Relaxed structures from a DFT study of these cases:
- Si in place of one Ti atom 1.3 Å below the Al-terminated Al3Ti(110) surface
- Si in place of one Ti atom 4.0 Å below the Al-terminated Al3Ti(110) surface

They can include metastable forms, forms that only their symmetry keeps from distorting, and reference structures, such as a clean host or a free molecule. Many lattices were held, and may come from another functional. Learned potentials proposed many of the starting structures, and made any amorphous part.

A slab (42 Al, 1 Si and 11 Ti atoms), relaxed in rev-vdW-DF2 with the first 18 atoms held:
54
Lattice="9.1961 0 0 -4.0263 7.6053 0 0 0 24.3" pbc="T T F"
Al 4.598 0 5.5
Al 6.992 1.268 5.5
Al 0.191 2.535 5.5
Al 2.585 3.803 5.5
Al 4.979 5.07 5.5
Al -1.823 6.338 5.5
Ti 0 0 6.854
Al 2.394 1.268 6.854
Ti 4.789 2.535 6.854
Al -2.013 3.803 6.854
Ti 0.381 5.07 6.854
Al 2.776 6.338 6.854
Al 4.598 0 8.209
Al 6.992 1.268 8.209
Al 0.191 2.535 8.209
Al 2.585 3.803 8.209
Al 4.979 5.07 8.209
Al -1.823 6.338 8.209
Ti 2.388 1.264 9.621
Al 4.79 2.535 9.577
Ti -2.005 3.807 9.621
Al 0.388 5.074 9.561
Al 5.164 7.603 9.562
Ti 2.776 6.338 9.676
Al 4.603 0.001 10.934
Al 6.993 1.266 10.937
Al 0.192 2.536 10.928
Al 2.589 3.806 10.935
Al 4.978 5.071 10.937
Al -1.822 6.34 10.929
Ti 0.391 5.076 12.247
Ti 5.164 7.603 12.249
Al 2.388 1.265 12.312
Ti 4.791 2.536 12.311
Al -2.004 3.809 12.311
Al 2.778 6.339 12.505
Al 4.57 0.01 13.637
Al 7.006 1.298 13.64
Al 0.192 2.538 13.613
Al 2.577 3.775 13.639
Al 5.012 5.064 13.64
Al -1.82 6.339 13.614
Ti 2.377 1.259 15.028
Ti -1.992 3.814 15.028
Al 0.493 5.13 15.069
Al 5.06 7.546 15.075
Al 4.791 2.536 15.162
Si 2.776 6.336 16.103
Al 0.193 2.537 16.249
Al -1.819 6.338 16.25
Al 4.53 0.097 16.421
Al 6.955 1.379 16.422
Al 2.628 3.69 16.424
Al 5.054 4.973 16.424

A slab (42 Al, 1 Si and 11 Ti atoms), relaxed in rev-vdW-DF2 with the first 18 atoms held:
54
Lattice="9.1961 0 0 -4.0263 7.6053 0 0 0 24.3" pbc="T T F"
Al 4.598 0 5.5
Al 6.992 1.268 5.5
Al 0.191 2.535 5.5
Al 2.585 3.803 5.5
Al 4.979 5.07 5.5
Al -1.823 6.338 5.5
Ti 0 0 6.854
Al 2.394 1.268 6.854
Ti 4.789 2.535 6.854
Al -2.013 3.803 6.854
Ti 0.381 5.07 6.854
Al 2.776 6.338 6.854
Al 4.598 0 8.209
Al 6.992 1.268 8.209
Al 0.191 2.535 8.209
Al 2.585 3.803 8.209
Al 4.979 5.07 8.209
Al -1.823 6.338 8.209
Al 0.01 0.006 9.563
Ti 2.403 1.272 9.637
Ti 7.173 3.797 9.637
Al 0.37 5.064 9.563
Ti 2.775 6.338 9.638
Al 4.788 2.535 9.719
Al 7.023 1.265 10.894
Al 0.189 2.535 10.946
Al 2.552 3.804 10.895
Al 4.994 5.098 10.894
Al -1.823 6.338 10.946
Al 0.555 7.578 10.895
Al 2.492 1.319 12.324
Al 7.082 3.75 12.323
Ti 0.394 5.077 12.278
Al 2.774 6.337 12.304
Ti 5.154 7.597 12.277
Al 0.188 2.535 13.643
Al -1.825 6.337 13.644
Al 7.053 1.204 13.681
Al 2.517 3.866 13.683
Al 4.961 5.157 13.682
Al 0.585 7.515 13.684
Si 4.785 2.534 13.873
Ti 2.774 6.337 15.002
Ti 2.516 1.333 15.114
Ti 7.057 3.737 15.114
Al 0.069 0.037 15.171
Al 0.309 5.032 15.174
Al 7.057 1.154 16.347
Al 0.188 2.534 16.311
Al 2.516 3.916 16.349
Al 4.921 5.189 16.347
Al -1.825 6.337 16.311
Al 0.627 7.485 16.349
Al 4.786 2.534 16.382
